Relaxed structures from a DFT study of these cases:
- V on Ti's site in TiSi2 (Fddd)
- V on Si's site in TiSi2 (Fddd)

They can include metastable forms and reference structures, such as a clean host or a free molecule. Learned potentials proposed many of the starting structures, and made any amorphous part.

A periodic cell (Si128Ti63V), relaxed in r2SCAN:
192
Lattice="9.5576 8.2293 8.5228 -9.5576 -8.2293 8.5228 9.5576 -8.2293 -8.5228" pbc="T T T"
Si 8.364 -8.948 -6.393
Si 4.777 -11.005 -4.256
Si 7.169 -9.563 -4.261
Ti 4.78 -8.228 -4.264
Ti 9.559 -8.224 -4.262
Si 7.169 -6.888 -4.265
Si 4.783 -5.449 -4.263
Si 9.563 -5.445 -4.26
Ti 11.947 -4.117 -4.26
Si 3.583 -13.066 -2.125
Ti 3.578 -10.287 -2.12
Si 5.971 -8.95 -2.133
Si 3.586 -7.508 -2.134
Si 8.362 -7.507 -2.131
Ti 5.975 -6.172 -2.132
Ti 10.754 -6.173 -2.13
Si 3.587 -4.834 -2.133
Si 8.364 -4.836 -2.136
Si 13.144 -4.836 -2.128
Si 5.977 -3.395 -2.136
Si 10.754 -3.394 -2.137
Ti 3.586 -2.058 -2.132
Si 2.383 -13.674 -0.002
Ti 4.769 -12.336 0.008
Si 2.373 -11.004 0.034
Si 0.016 -9.57 0.034
Si 4.775 -9.564 0.001
Ti 2.389 -8.227 -0.002
Ti 7.165 -8.229 -0.001
Si 0.006 -6.899 -0.002
Si 4.778 -6.89 -0.004
Si 9.557 -6.893 0
Si 11.947 -5.452 0.001
Si 2.392 -5.45 -0.002
Si 7.169 -5.449 -0.002
Ti 0.001 -4.12 0.001
Ti 4.78 -4.112 -0.003
Ti 9.559 -4.114 -0.004
Si 2.39 -2.778 0
Si 7.17 -2.775 -0.005
Si 11.949 -2.78 -0.002
Si 0 -1.337 0
Si 4.778 -1.334 0
Si 9.555 -1.335 -0.002
Si 14.334 -1.339 -0.005
Ti 7.167 0.002 0.002
Ti 16.724 -0.003 -0.003
Ti -1.19 -14.392 2.129
Si 1.195 -13.027 2.131
Si -1.175 -11.612 2.124
Si 3.565 -11.612 2.137
V 1.195 -10.287 2.131
Ti 5.966 -10.287 2.131
Si -1.175 -8.961 2.137
Si 3.565 -8.961 2.124
Si 8.36 -8.951 2.13
Si 1.195 -7.547 2.131
Si 5.969 -7.51 2.13
Ti -1.19 -6.181 2.133
Ti 3.58 -6.181 2.129
Ti 8.361 -6.173 2.13
Si 1.195 -4.837 2.131
Si 5.971 -4.837 2.128
Si 10.752 -4.834 2.131
Si -1.194 -3.396 2.132
Si 3.583 -3.396 2.13
Si 8.363 -3.395 2.129
Si 13.141 -3.395 2.132
Ti 1.195 -2.057 2.131
Ti 5.974 -2.057 2.131
Ti 10.752 -2.057 2.131
Ti 15.531 -2.057 2.131
Si 3.583 -0.718 2.132
Si 8.363 -0.72 2.132
Si 13.141 -0.72 2.129
Si 1.195 0.722 2.131
Si 5.971 0.723 2.134
Si 10.752 0.72 2.131
Si 15.533 0.723 2.128
Ti 8.361 2.058 2.131
Ti 13.144 2.058 2.13
Si 0.016 -11.004 4.228
Si 2.373 -9.57 4.228
Ti -2.379 -12.336 4.253
Si -4.776 -11.006 4.259
Si 4.775 -11.009 4.261
Si -2.385 -9.564 4.261
Si 7.166 -9.567 4.259
Ti -4.776 -8.229 4.262
Ti 0 -8.227 4.263
Ti 4.769 -8.237 4.253
Si -2.388 -6.89 4.265
Si 2.383 -6.899 4.263
Si 7.164 -6.895 4.26
Si 4.778 -5.456 4.258
Si 9.557 -5.452 4.261
Si -4.78 -5.449 4.263
Si -0.002 -5.45 4.263
Ti -2.391 -4.112 4.264
Ti 2.388 -4.12 4.261
Ti 7.167 -4.116 4.259
Ti 11.946 -4.114 4.265
Si 0 -2.778 4.262
Si 4.778 -2.781 4.262
Si 9.555 -2.78 4.264
Si 2.39 -1.337 4.262
Si 7.17 -1.339 4.267
Si 11.949 -1.335 4.264
Ti 4.78 -0.003 4.264
Ti 9.559 -0.001 4.265
Si 2.392 1.335 4.263
Si 7.169 1.335 4.263
Si 11.947 1.338 4.261
Si 4.778 2.775 4.265
Si 9.557 2.778 4.262
Ti 7.165 4.114 4.262
Ti 11.947 4.115 4.261
Ti -1.188 -10.287 6.382
Ti 3.578 -10.286 6.382
Si 1.193 -8.95 6.386
Si -3.582 -8.95 6.394
Si 5.97 -8.949 6.387
Si -5.973 -7.507 6.392
Si -1.197 -7.508 6.395
Si 3.583 -7.508 6.387
Si 8.36 -7.51 6.39
Ti -3.585 -6.172 6.393
Ti 1.193 -6.171 6.393
Ti 5.972 -6.172 6.391
Ti 10.75 -6.173 6.392
Si -1.197 -4.834 6.394
Si 3.585 -4.837 6.392
Si 8.361 -4.836 6.389
Si -3.588 -3.395 6.397
Si 1.195 -3.393 6.393
Si 5.976 -3.394 6.39
Si 10.751 -3.394 6.398
Ti -1.197 -2.058 6.393
Ti 3.586 -2.057 6.393
Ti 8.369 -2.057 6.402
Si 1.194 -0.721 6.393
Si 5.977 -0.72 6.397
Si 10.754 -0.721 6.398
Si 3.587 0.72 6.394
Si 8.364 0.722 6.397
Ti 5.975 2.057 6.393
Ti 10.754 2.058 6.392
Si 8.362 3.393 6.392
Si 5.971 4.835 6.394
Si 10.752 4.836 6.392
Ti 8.361 6.172 6.391
Ti -7.169 -8.224 8.524
Ti 2.388 -8.23 8.519
Si -4.779 -6.888 8.526
Si -0.001 -6.892 8.524
Si 4.778 -6.895 8.521
Si 9.555 -6.894 8.521
Si 2.39 -5.451 8.523
Si 7.169 -5.454 8.519
Si -2.393 -5.449 8.525
Ti 0 -4.114 8.523
Ti 4.782 -4.115 8.522
Ti 9.558 -4.117 8.521
Si -2.392 -2.777 8.525
Si 2.39 -2.779 8.523
Si 7.172 -2.78 8.524
Si -0.001 -1.336 8.523
Si 4.781 -1.338 8.525
Ti 2.39 -0.001 8.523
Ti 7.178 -0.008 8.531
Si 4.783 1.335 8.525
Si 7.169 2.773 8.526
Ti 4.78 4.113 8.525
Si 7.169 5.449 8.523
Ti -5.978 -6.163 10.655
Si -3.588 -4.834 10.654
Si 1.195 -4.835 10.654
Si 5.978 -4.834 10.653
Si -1.197 -3.393 10.654
Si 3.587 -3.393 10.653
Ti 1.195 -2.057 10.654
Ti 5.981 -2.057 10.654
Si 3.587 -0.721 10.654
Si 1.195 0.721 10.654
Si 5.978 0.72 10.654
Ti 3.586 2.056 10.654
Si 5.976 3.392 10.656
Si -0.001 -2.779 12.784
Si 2.39 -1.336 12.784
Ti 0 -0.001 12.784
Si 2.39 1.337 12.785
Si 1.195 -0.721 14.915

A periodic cell (Si127Ti64V), relaxed in r2SCAN:
192
Lattice="9.5576 8.2293 8.5228 -9.5576 -8.2293 8.5228 9.5576 -8.2293 -8.5228" pbc="T T T"
Si 8.396 -8.931 -6.362
Ti 8.355 -6.193 -6.401
Ti 4.775 -8.229 -4.258
Si 9.577 -5.495 -4.269
Ti 7.17 -4.117 -4.261
Si 7.167 -9.569 -4.25
Ti 9.532 -8.219 -4.193
Si 7.163 -6.896 -4.246
Si 3.586 -13.061 -2.132
Ti 3.584 -10.288 -2.13
Si 5.966 -8.945 -2.122
Si 3.581 -7.508 -2.128
Si 8.349 -7.495 -2.094
Ti 5.967 -6.168 -2.126
Ti 10.744 -6.16 -2.101
Si 3.584 -4.834 -2.135
Si 8.361 -4.832 -2.129
Si 13.136 -4.827 -2.124
Si 5.976 -3.394 -2.13
Si 10.748 -3.391 -2.129
Ti 8.363 -2.058 -2.132
Si 0.054 -15.096 -0.006
Si 2.37 -13.724 0.008
Ti 0.006 -12.336 -0.002
Si 2.389 -11.009 -0.002
Si 0.004 -9.565 0.002
Si 4.775 -9.571 0.005
Ti 2.389 -8.231 0.001
Ti 7.162 -8.234 0.012
Si 0.003 -6.892 -0.001
Si 4.777 -6.899 0.003
Si 9.556 -6.891 0.016
Si 2.392 -5.453 -0.001
Si 7.169 -5.451 0.001
Si 11.949 -5.447 0.01
Ti 0.002 -4.099 0.003
Ti 4.783 -4.12 -0.005
Ti 9.556 -4.115 0.003
Si 2.409 -2.795 -0.022
Si 7.168 -2.777 0.003
Si 11.947 -2.773 -0.001
Si 0.045 -1.284 0.027
Si 4.78 -1.339 -0.012
Si 9.559 -1.336 -0.001
Si 14.336 -1.336 0.002
Ti 11.948 0.002 0.001
Ti 16.726 -0.008 0.001
Si 1.195 -13.219 2.131
Si -1.181 -11.644 2.134
Si 3.571 -11.644 2.128
Ti 1.195 -10.305 2.131
Ti 5.971 -10.291 2.136
Si -1.192 -8.955 2.129
Si 3.581 -8.955 2.132
Si 8.361 -8.95 2.136
Si 1.195 -7.518 2.131
Si 5.972 -7.508 2.138
Ti -1.194 -6.178 2.131
Ti 3.583 -6.178 2.131
Ti 8.359 -6.171 2.133
Si 1.195 -4.856 2.131
Si 5.974 -4.836 2.128
Si 10.752 -4.829 2.131
Si -1.21 -3.381 2.136
Si 3.599 -3.381 2.125
Si 8.364 -3.394 2.132
Si 13.141 -3.394 2.129
Ti 1.195 -2.137 2.131
Ti 10.752 -2.054 2.131
Ti 5.962 -2.048 2.13
Ti 15.542 -2.048 2.131
Si 3.551 -0.702 2.1
Si 8.364 -0.721 2.129
Si 13.141 -0.721 2.133
V 1.195 0.495 2.131
Si 5.965 0.714 2.123
Si 10.752 0.721 2.131
Si 15.539 0.714 2.139
Ti 3.592 2.036 2.139
Ti 8.362 2.058 2.131
Ti 13.142 2.058 2.131
Si 2.344 -1.284 4.234
Ti 2.384 -12.336 4.263
Si 0.001 -11.009 4.264
Si 4.773 -11.01 4.259
Si -2.385 -9.571 4.256
Si 2.386 -9.565 4.259
Si 7.171 -9.568 4.269
Ti 0.001 -8.231 4.26
Ti 4.776 -8.229 4.264
Ti 9.553 -8.224 4.256
Si -2.388 -6.899 4.259
Si 2.387 -6.892 4.262
Si 7.169 -6.894 4.264
Si -0.003 -5.453 4.262
Si 4.779 -5.449 4.259
Si 9.555 -5.447 4.251
Ti -2.394 -4.12 4.266
Ti 2.388 -4.099 4.259
Ti 7.166 -4.113 4.26
Ti 11.949 -4.115 4.259
Si -0.019 -2.795 4.283
Si 4.784 -2.786 4.262
Si 9.558 -2.773 4.262
Si 14.336 -2.777 4.258
Si 7.169 -1.336 4.26
Si 11.946 -1.336 4.263
Ti 4.778 -0.008 4.261
Ti 9.556 0.002 4.261
Si 7.163 1.338 4.26
Si 11.946 1.338 4.262
Si 2.335 1.363 4.267
Si 4.764 2.767 4.274
Si 9.555 2.78 4.261
Si 14.337 2.778 4.258
Ti 7.166 4.113 4.263
Ti -5.969 -10.285 6.375
Ti 3.583 -10.286 6.39
Si -3.577 -8.945 6.383
Si 1.196 -8.948 6.391
Si 5.974 -8.946 6.396
Si -5.96 -7.495 6.355
Si -1.191 -7.508 6.39
Si 3.585 -7.505 6.395
Si 8.381 -7.497 6.405
Ti -3.578 -6.168 6.387
Ti 1.196 -6.169 6.393
Ti 5.977 -6.171 6.391
Ti 10.76 -6.16 6.362
Si -1.194 -4.834 6.396
Si 3.582 -4.831 6.389
Si 8.369 -4.827 6.385
Si -3.586 -3.394 6.392
Si 1.195 -3.387 6.396
Si 5.975 -3.392 6.392
Si 10.756 -3.391 6.391
Ti -1.199 -2.056 6.409
Ti 8.364 -2.056 6.394
Ti 3.576 -2.043 6.375
Si 1.197 -0.713 6.419
Si 5.973 -0.716 6.388
Si 10.751 -0.719 6.393
Si 3.566 0.733 6.379
Si 8.362 0.725 6.389
Ti 5.97 2.058 6.393
Ti 10.751 2.06 6.391
Si 8.365 3.398 6.395
Si 5.972 4.837 6.392
Si 10.752 4.842 6.388
Ti 8.371 6.186 6.409
Ti -7.143 -8.219 8.454
Ti -2.386 -8.229 8.52
Si -4.773 -6.896 8.508
Si 0.001 -6.891 8.522
Si 4.784 -6.892 8.525
Si -2.39 -5.452 8.526
Si 7.183 -5.462 8.511
Si 2.392 -5.449 8.523
Ti -4.781 -4.117 8.523
Ti 0.001 -4.111 8.525
Ti 4.781 -4.117 8.521
Si -2.394 -2.783 8.531
Si 2.395 -2.773 8.521
Si 7.174 -2.78 8.525
Si -0.002 -1.335 8.534
Si 4.776 -1.338 8.515
Ti 2.394 0.005 8.529
Ti 7.171 0.001 8.52
Si 4.778 1.336 8.52
Si 7.168 2.781 8.525
Ti 4.781 4.116 8.524
Si 7.163 5.443 8.522
Si 5.987 -4.846 10.646
Ti 5.976 -2.062 10.648
Si 3.586 -0.721 10.648
Si 5.975 0.722 10.646
Si -3.598 -4.846 10.661
Si 1.195 -4.836 10.654
Si -1.198 -3.397 10.657
Si 3.587 -3.397 10.65
Ti 1.195 -2.061 10.654
Si 1.195 0.715 10.654
Ti 3.588 2.059 10.651
Si 5.973 3.394 10.656
Ti 2.389 -4.111 12.782
Si -0.005 -2.773 12.786
Si 4.784 -2.783 12.777
Si 2.391 -1.335 12.773
Ti 4.785 -0.005 12.772
Si 2.391 1.338 12.768
Si 4.778 2.778 12.783
Si 1.192 -0.713 14.889
